Relaxed surfaces of RuMo4 (R-3m)

Miller indices refer to the conventional cell with roughly a = 4.4 Å, c = 13.5 Å. A slab's termination, or an adsorbate's site, needn't be the most stable one. Unless it was free, the lattice is the bulk crystal's, which may come from another functional.

A (11-20) slab (24 Mo and 6 Ru atoms), relaxed in r2SCAN:
30
Lattice="5.1796 0 0 1.3996 6.6669 0 0 0 25.6419" pbc="T T F"
Mo 4.75 2.701 7.305
Mo 1.829 3.966 7.305
Mo 2.38 1.372 7.382
Mo 4.199 5.294 7.382
Ru 0 0 7.49
Ru 3.29 3.333 9.425
Mo 3.684 0.656 9.511
Mo 0.87 1.998 9.482
Mo 5.709 4.668 9.482
Mo 2.895 6.011 9.511
Ru 0 0 11.683
Mo 2.408 1.371 11.723
Mo 4.757 2.705 11.727
Mo 1.822 3.962 11.727
Mo 4.171 5.295 11.723
Mo 3.712 0.628 13.915
Mo 0.881 1.962 13.919
Mo 5.698 4.705 13.919
Mo 2.867 6.039 13.915
Ru 3.29 3.333 13.959
Mo 4.785 2.678 16.131
Mo 1.794 3.989 16.131
Ru 0 0 16.217
Mo 2.42 1.335 16.16
Mo 4.159 5.332 16.16
Ru 3.29 3.333 18.152
Mo 3.719 0.633 18.337
Mo 0.91 1.961 18.26
Mo 5.669 4.706 18.26
Mo 2.86 6.034 18.337

A (01-12) slab (20 Mo and 5 Ru atoms), relaxed in r2SCAN:
25
Lattice="4.4248 0 0 0 5.1796 0 0 0 30.6477" pbc="T T F"
Mo 0 4.119 7.639
Mo 2.212 2.679 8.101
Ru 0 1.417 8.793
Mo 2.212 5.06 8.986
Mo 0 3.816 10.056
Mo 2.212 2.346 10.622
Mo 0 0.988 11.371
Ru 2.212 4.779 11.861
Mo 0 3.232 12.681
Mo 2.212 1.943 13.389
Mo 0 0.395 13.975
Mo 2.212 4.283 14.674
Ru 0 2.799 15.324
Mo 2.212 1.316 15.973
Mo 0 0.024 16.673
Mo 2.212 3.656 17.259
Mo 0 2.367 17.967
Ru 2.212 0.819 18.786
Mo 0 4.611 19.277
Mo 2.212 3.253 20.026
Mo 0 1.782 20.591
Mo 2.212 0.538 21.662
Ru 0 4.182 21.855
Mo 2.212 2.919 22.547
Mo 0 1.479 23.008

A (01-15) slab (24 Mo and 6 Ru atoms), relaxed in r2SCAN:
30
Lattice="4.4248 0 0 2.2124 7.8161 0 0 0 25.7392" pbc="T T F"
Mo 4.425 4.752 7.294
Mo 2.212 0.014 7.409
Mo 4.427 1.549 7.396
Mo 2.214 3.144 7.505
Ru 2.213 6.193 7.52
Mo 2.213 1.474 9.478
Ru 4.425 3.132 9.526
Mo 4.424 6.157 9.5
Mo 4.425 0.035 9.584
Mo 2.213 4.646 9.58
Mo 2.212 3.059 11.746
Mo 2.212 6.206 11.716
Mo 4.425 1.593 11.779
Mo 4.425 4.714 11.833
Ru 4.426 7.789 11.789
Mo 2.212 7.739 13.906
Mo 2.213 1.579 13.993
Mo 4.424 3.045 13.961
Ru 2.212 4.664 13.95
Mo 4.425 6.247 14.023
Ru 4.424 1.506 16.213
Mo 4.424 4.603 16.155
Mo 2.213 6.296 16.239
Mo 4.424 7.807 16.159
Mo 2.212 3.164 16.261
Mo 2.211 1.494 18.234
Ru 4.424 6.26 18.219
Mo 4.423 3.088 18.343
Mo 2.213 4.623 18.33
Mo 2.212 7.702 18.445

A (0001) slab (12 Mo and 3 Ru atoms), relaxed in r2SCAN with the first 5 atoms held:
15
Lattice="4.4248 0 0 -2.2124 3.832 0 0 0 27.1264" pbc="T T F"
Ru 0 2.555 11.796
Mo 0 0 12.767
Mo 2.212 1.277 13.53
Mo 0 2.555 14.567
Mo 0 0 15.331
Ru 0 0 7.606
Mo 2.212 1.277 8.188
Mo 0 2.555 9.047
Mo 0 0 10.041
Mo 2.212 1.277 10.803
Ru 2.212 1.277 16.4
Mo 0 2.555 17.237
Mo 0 0 18.194
Mo 2.212 1.277 18.986
Mo 0 2.555 19.68

A (10-11) slab (16 Mo and 4 Ru atoms), relaxed in r2SCAN with the first 8 atoms held:
20
Lattice="4.4248 0 0 -2.2124 4.6833 0 0 0 28.5709" pbc="T T F"
Mo 0 4.098 11.714
Mo 0 1.631 12.414
Mo 2.212 3.712 13.152
Ru 2.212 1.045 13.907
Mo 0 3.062 14.663
Mo 0 0.459 15.401
Mo 2.212 2.676 16.1
Mo 2.212 0.073 16.838
Mo 0 0.892 7.47
Mo 2.212 3.144 8.101
Mo 2.212 0.514 8.668
Mo 0 2.606 9.428
Ru 2.212 4.627 10.26
Mo 2.212 1.97 10.97
Ru 0 2.131 17.624
Mo 2.212 4.143 18.31
Mo 2.212 1.452 19.108
Mo 0 3.68 19.873
Mo 0 1.065 20.408
Ru 2.212 3.215 20.947

A (10-14) slab (24 Mo and 6 Ru atoms), relaxed in r2SCAN:
30
Lattice="4.4248 0 0 0 6.8122 0 0 0 29.1757" pbc="T T F"
Mo 0 5.478 7.434
Mo 2.212 3.162 7.908
Ru 0 1.004 8.434
Mo 2.212 5.737 8.719
Mo 0 3.641 9.105
Mo 2.212 1.485 9.723
Mo 0 6.071 10.365
Ru 2.212 3.96 10.799
Mo 0 1.826 11.294
Mo 2.212 6.493 11.73
Mo 0 4.254 12.328
Mo 2.212 2.093 12.845
Ru 0 0.041 13.351
Mo 2.212 4.723 13.787
Mo 0 2.579 14.311
Mo 2.212 0.295 14.864
Mo 0 4.963 15.389
Ru 2.212 2.833 15.825
Mo 0 0.781 16.331
Mo 2.212 5.433 16.847
Mo 0 3.193 17.445
Mo 2.212 1.048 17.881
Ru 0 5.726 18.377
Mo 2.212 3.615 18.81
Mo 0 1.389 19.453
Mo 2.212 6.045 20.071
Mo 0 3.949 20.456
Ru 2.212 1.87 20.741
Mo 0 6.524 21.267
Mo 2.212 4.208 21.741

A (10-10) slab (36 Mo and 9 Ru atoms), relaxed in r2SCAN:
45
Lattice="4.4248 0 0 0 13.5173 0 0 0 24.7986" pbc="T T F"
Mo 0 8.161 7.392
Mo 0 10.791 7.413
Mo 0 2.779 7.52
Mo 0 5.541 7.461
Ru 0 0.013 7.616
Ru 2.212 4.587 8.438
Mo 2.212 12.582 8.419
Mo 2.212 10.003 8.495
Mo 2.212 1.816 8.593
Mo 2.212 7.315 8.552
Mo 0 6.25 9.823
Ru 0 9.014 9.8
Mo 0 11.731 9.823
Mo 0 0.963 9.914
Mo 0 3.53 9.85
Ru 2.212 13.486 10.954
Mo 2.212 5.42 11.07
Mo 2.212 8.048 11.12
Mo 2.212 10.745 11.072
Mo 2.212 2.769 11.157
Mo 0 1.732 12.412
Ru 0 4.506 12.399
Mo 0 7.28 12.386
Mo 0 9.974 12.393
Mo 0 12.555 12.405
Mo 2.212 6.242 13.642
Mo 2.212 0.963 13.678
Mo 2.212 3.592 13.728
Mo 2.212 11.783 13.726
Ru 2.212 9.042 13.845
Mo 0 5.482 14.949
Mo 0 8.049 14.885
Mo 0 2.762 14.976
Mo 0 10.798 14.975
Ru 0 13.515 14.999
Mo 2.212 1.696 16.246
Mo 2.212 7.196 16.206
Mo 2.212 12.526 16.304
Ru 2.212 4.425 16.36
Mo 2.212 9.947 16.379
Ru 0 8.999 17.183
Mo 0 3.47 17.338
Mo 0 6.232 17.278
Mo 0 0.851 17.406
Mo 0 11.737 17.386

A (12-35) slab (36 Mo and 9 Ru atoms), relaxed in r2SCAN:
45
Lattice="5.1796 0 0 1.89 11.5533 0 0 0 24.8593" pbc="T T F"
Mo 3.661 10.29 7.414
Mo 4.677 3.375 7.502
Mo 0.982 5.761 7.508
Mo 2.304 8.054 7.473
Ru 3.209 0.991 7.641
Mo 1.807 3.044 8.429
Ru 3.298 5.302 8.534
Mo 0.487 0.693 8.61
Mo 4.665 7.638 8.562
Mo 6.064 9.983 8.6
Mo 1.856 7.372 9.824
Ru 3.383 9.71 9.802
Mo 4.221 2.742 9.855
Mo 5.736 5.009 9.869
Mo 2.849 0.39 9.971
Ru 1.458 2.359 10.99
Mo 2.9 4.67 11.15
Mo 4.204 6.978 11.082
Mo 5.119 0.006 11.159
Mo 5.709 9.231 11.187
Mo 5.13 4.251 12.406
Ru 1.4 6.55 12.43
Mo 4.16 11.158 12.409
Mo 3.819 1.941 12.45
Mo 2.848 8.848 12.454
Mo 0.97 1.54 13.7
Mo 2.27 3.868 13.672
Mo 5.079 8.429 13.709
Mo 3.775 6.121 13.777
Ru 6.521 10.74 13.869
Mo 3.24 1.156 14.888
Mo 0.943 5.727 15.036
Mo 2.242 8.09 14.99
Mo 3.758 10.357 15.004
Ru 4.596 3.389 15.057
Mo 0.422 0.853 16.249
Mo 1.915 3.116 16.259
Mo 3.314 5.461 16.298
Ru 4.681 7.797 16.325
Mo 6.172 10.055 16.43
Ru 2.879 0.555 17.219
Mo 4.318 2.809 17.445
Mo 5.675 5.045 17.387
Mo 1.818 7.338 17.352
Mo 3.302 9.725 17.357

A (1 0 -1 10) slab (36 Mo and 9 Ru atoms), relaxed in r2SCAN:
45
Lattice="4.4248 0 0 0 13.5446 0 0 0 24.9095" pbc="T T F"
Mo 0 4.469 7.501
Mo 0 7.086 7.529
Mo 0 9.877 7.545
Mo 0 1.833 7.55
Ru 0 12.62 7.624
Ru 2.212 2.573 8.542
Mo 2.212 5.298 8.552
Mo 2.212 8.04 8.642
Mo 2.212 10.815 8.599
Mo 2.212 13.485 8.552
Mo 0 0.921 9.872
Mo 0 3.655 9.905
Ru 0 6.382 9.903
Mo 0 9.078 9.852
Mo 0 11.726 9.971
Mo 2.212 4.578 11.107
Mo 2.212 12.687 11.076
Mo 2.212 1.834 11.216
Mo 2.212 7.217 11.209
Ru 2.212 9.918 11.154
Mo 0 2.724 12.407
Mo 0 8.151 12.392
Ru 0 0 12.455
Mo 0 5.394 12.517
Mo 0 10.821 12.502
Mo 2.212 6.328 13.701
Mo 2.212 11.711 13.694
Mo 2.212 0.858 13.833
Ru 2.212 3.627 13.755
Mo 2.212 8.966 13.803
Mo 0 1.819 14.939
Ru 0 7.163 15.007
Mo 0 9.889 15.005
Mo 0 12.624 15.038
Mo 0 4.467 15.058
Mo 2.212 2.73 16.311
Mo 2.212 5.504 16.267
Mo 2.212 0.06 16.357
Mo 2.212 8.247 16.358
Ru 2.212 10.972 16.367
Ru 0 0.925 17.285
Mo 0 3.668 17.364
Mo 0 6.459 17.381
Mo 0 9.076 17.408
Mo 0 11.712 17.359

A (01-18) slab (56 Mo and 14 Ru atoms), relaxed in r2SCAN:
70
Lattice="4.4248 0 0 0 22.3357 0 0 0 25.4022" pbc="T T F"
Ru 0 0.206 7.543
Mo 2.212 1.52 7.737
Mo 2.212 12.816 7.771
Mo 0 3.174 8.012
Mo 0 14.286 8.033
Mo 2.212 4.564 8.36
Mo 2.212 15.862 8.384
Mo 0 6.251 8.502
Mo 0 17.346 8.514
Ru 2.212 7.576 8.994
Ru 2.212 18.828 9.045
Mo 0 20.347 9.06
Mo 0 9.228 9.174
Mo 2.212 10.687 9.425
Mo 2.212 21.839 9.406
Mo 0 12.27 9.744
Mo 0 1.095 9.805
Mo 2.212 2.601 10.026
Mo 2.212 13.762 9.984
Ru 0 4.139 10.401
Ru 0 15.355 10.405
Mo 2.212 5.678 10.721
Mo 2.212 16.853 10.705
Mo 0 7.137 10.916
Mo 0 18.333 10.987
Mo 2.212 8.786 11.342
Mo 2.212 19.931 11.364
Mo 0 10.197 11.507
Mo 0 21.382 11.511
Ru 2.212 0.583 11.909
Ru 2.212 11.79 11.879
Mo 0 13.331 12.223
Mo 0 2.189 12.311
Mo 2.212 3.659 12.492
Mo 2.212 14.841 12.503
Mo 0 5.301 12.91
Mo 0 16.455 12.899
Mo 2.212 6.771 13.091
Mo 2.212 17.965 13.179
Ru 0 8.377 13.493
Ru 0 19.505 13.524
Mo 2.212 9.914 13.891
Mo 2.212 21.099 13.895
Mo 0 11.364 14.038
Mo 0 0.174 14.061
Mo 2.212 12.963 14.415
Mo 2.212 1.823 14.486
Mo 0 3.282 14.681
Mo 0 14.443 14.697
Ru 2.212 4.82 15.001
Ru 2.212 15.94 14.997
Mo 0 6.359 15.377
Mo 0 17.533 15.419
Mo 2.212 7.865 15.597
Mo 2.212 19.026 15.658
Mo 0 9.456 15.996
Mo 0 20.608 15.977
Mo 2.212 22.067 16.228
Mo 2.212 10.949 16.342
Ru 0 1.384 16.408
Ru 0 12.468 16.357
Mo 2.212 2.709 16.9
Mo 2.212 13.95 16.888
Mo 0 4.396 17.042
Mo 0 15.434 17.018
Mo 2.212 5.786 17.39
Mo 2.212 17.009 17.369
Mo 0 18.48 17.632
Mo 0 7.44 17.665
Ru 2.212 8.754 17.859

A (11-23) slab (48 Mo and 12 Ru atoms), relaxed in r2SCAN:
60
Lattice="5.1796 0 0 -1.3996 14.8545 0 0 0 26.4954" pbc="T T F"
Ru 0.045 0.001 7.658
Mo 1.367 2.255 7.854
Mo 3.334 9.752 7.895
Mo 2.846 4.487 8.239
Mo -0.452 11.861 8.272
Mo 1.005 14.204 8.504
Mo 4.222 6.741 8.601
Mo 3.64 1.656 8.752
Mo 0.372 9.039 8.867
Ru -0.024 3.874 9.216
Ru 1.896 11.322 9.234
Mo 1.393 6.203 9.627
Mo 3.276 13.565 9.673
Mo 2.783 8.508 10.024
Mo 0.927 1.084 10.061
Mo 2.435 3.364 10.475
Mo -0.834 10.761 10.527
Mo 3.745 5.686 10.823
Mo 0.42 13.117 10.844
Ru 3.361 0.552 11.17
Ru 0.036 8.007 11.269
Mo 4.78 2.775 11.665
Mo 1.507 10.225 11.715
Mo 0.915 5.065 11.985
Mo 2.787 12.495 12.044
Mo 2.414 7.297 12.454
Mo -0.876 14.722 12.486
Mo 1.841 2.155 12.844
Mo 3.707 9.594 12.858
Ru 3.292 4.451 13.245
Ru -0.002 11.846 13.25
Mo -0.417 6.704 13.637
Mo 1.448 14.143 13.652
Mo 4.166 1.576 14.01
Mo 0.876 9.001 14.041
Mo 0.503 3.802 14.452
Mo 2.375 11.232 14.51
Mo 1.783 6.072 14.781
Mo 3.69 13.522 14.831
Ru 3.254 8.29 15.226
Ru 1.328 0.891 15.325
Mo 2.869 3.181 15.651
Mo -0.455 10.611 15.673
Mo 4.123 5.536 15.969
Mo 0.854 12.933 16.02
Mo 3.762 0.359 16.435
Mo 0.506 7.789 16.471
Mo 0.013 2.732 16.822
Mo 1.897 10.094 16.869
Ru 1.394 4.976 17.261
Ru 3.313 12.423 17.279
Mo 2.918 7.258 17.629
Mo -0.351 14.641 17.744
Mo 4.247 9.556 17.894
Mo 2.285 2.094 17.991
Mo 3.742 4.436 18.223
Mo 0.444 11.81 18.257
Mo -0.045 6.546 18.601
Mo 1.923 14.042 18.642
Ru 4.645 1.442 18.838

A (10-17) slab (24 Mo and 6 Ru atoms), relaxed in r2SCAN with the first 12 atoms held:
30
Lattice="4.4248 0 0 -2.2124 10.0124 0 0 0 24.4588" pbc="T T F"
Mo 0 7.838 10.271
Mo 2.212 0.45 10.739
Ru 2.212 3.168 11.021
Mo 2.212 5.887 11.304
Mo 2.212 8.511 11.772
Mo 0 1.247 11.995
Mo 0 3.872 12.463
Ru 0 6.59 12.746
Mo 0 9.309 13.029
Mo 2.212 1.921 13.497
Mo 2.212 4.669 13.72
Mo 2.212 7.294 14.188
Mo 0 3.67 7.443
Ru 0 6.272 7.862
Mo 0 8.987 8.092
Mo 2.212 1.607 8.415
Mo 2.212 4.314 8.586
Mo 2.212 6.981 8.879
Ru 2.212 9.671 9.217
Mo 0 2.372 9.551
Mo 0 5.052 10.082
Ru 2.213 10.004 14.454
Mo 0 2.68 14.884
Mo 0 5.368 15.183
Mo 0 8.149 15.501
Mo 2.212 0.787 15.955
Ru 2.212 3.531 15.99
Mo 2.213 6.173 16.354
Mo 2.212 8.914 16.763
Mo 0 1.396 17.022

A (02-21) slab (24 Mo and 6 Ru atoms), relaxed in r2SCAN with the first 12 atoms held:
30
Lattice="4.4248 0 0 -2.2124 9.1016 0 0 0 25.5825" pbc="T T F"
Mo 2.212 2.206 10.704
Mo 2.212 4.885 11.084
Mo 2.212 7.423 11.444
Mo 0 1 11.824
Ru 0 3.744 12.212
Mo 0 6.488 12.601
Mo 2.212 0.065 12.981
Mo 2.212 2.604 13.341
Mo 2.212 5.282 13.721
Ru 2.212 8.026 14.109
Mo 0 1.669 14.498
Mo 0 4.347 14.878
Mo 0.002 5.368 7.578
Mo 0 8.006 7.78
Mo 2.214 1.686 8.254
Ru 2.212 4.423 8.534
Mo 2.213 7.095 8.779
Mo 0 0.588 9.142
Mo 0.001 3.103 9.445
Mo 0 5.852 9.96
Ru 0 8.58 10.286
Mo 0 6.923 15.158
Mo 2.212 0.511 15.605
Ru 2.21 3.248 16.179
Mo 2.212 5.915 16.358
Mo 2.211 8.62 16.865
Mo 0 2.077 17.041
Mo -0.001 4.768 17.309
Ru 0 7.543 17.538
Mo 2.211 1.04 18.04

A (11-26) slab (56 Mo and 14 Ru atoms), relaxed in r2SCAN:
70
Lattice="7.6639 0 0 -2.5546 12.6302 0 0 0 25.6296" pbc="T T F"
Ru 0.061 0.106 7.673
Mo 6.527 2.88 7.85
Mo 1.354 9.194 7.848
Mo 5.188 5.713 8.1
Mo -0.068 12.002 8.073
Mo 1.29 2.263 8.167
Mo 3.796 8.514 8.307
Mo -0.062 5.053 8.559
Mo 2.545 11.339 8.558
Ru -1.338 7.821 8.931
Ru 3.731 1.471 8.972
Mo 5.027 10.625 9.188
Mo 2.453 4.326 9.254
Mo 6.291 0.945 9.501
Mo 1.276 7.242 9.474
Mo 5.056 3.806 9.694
Mo -0.026 10.088 9.729
Mo 1.286 0.343 10.122
Mo 3.811 6.644 10.064
Ru 0 3.063 10.436
Ru 2.52 9.454 10.466
Mo 6.421 5.865 10.805
Mo 1.277 12.194 10.792
Mo 2.535 2.477 11.063
Mo 5.128 8.745 11.111
Mo 1.301 5.343 11.325
Mo 3.868 11.634 11.352
Mo 5.124 1.854 11.711
Mo 0.037 8.159 11.659
Ru -1.251 10.952 12.015
Ru 3.912 4.642 12.077
Mo -0.009 1.123 12.386
Mo 2.571 7.419 12.391
Mo 6.395 3.973 12.681
Mo 1.282 10.26 12.723
Mo 2.546 0.563 12.948
Mo 5.105 6.906 12.906
Mo 1.287 3.413 13.244
Mo 3.815 9.747 13.239
Ru -0.027 6.214 13.614
Ru 2.475 12.524 13.553
Mo 3.817 2.682 13.918
Mo -1.314 9.007 13.97
Mo 2.518 5.532 14.277
Mo 5.085 11.823 14.305
Mo 1.259 8.421 14.519
Mo 6.406 2.059 14.567
Mo 5.11 4.972 14.838
Mo -0.034 11.301 14.825
Ru 1.277 1.473 15.194
Ru 3.866 7.713 15.164
Mo -0.008 4.193 15.507
Mo 2.576 10.523 15.565
Mo 3.885 0.73 15.935
Mo -1.251 7.079 15.901
Mo 2.65 3.591 16.129
Mo 5.111 9.924 16.155
Mo 6.489 0.21 16.375
Mo 1.36 6.541 16.442
Ru 5.21 3.065 16.658
Ru 0.06 9.345 16.699
Mo 3.841 5.827 17.072
Mo -1.215 12.113 17.07
Mo 2.59 8.652 17.322
Mo -0.012 2.273 17.463
Mo 1.198 11.453 17.53
Mo 6.455 5.164 17.557
Mo 2.415 1.656 17.78
Mo 5.033 7.972 17.781
Ru 1.216 4.43 17.957
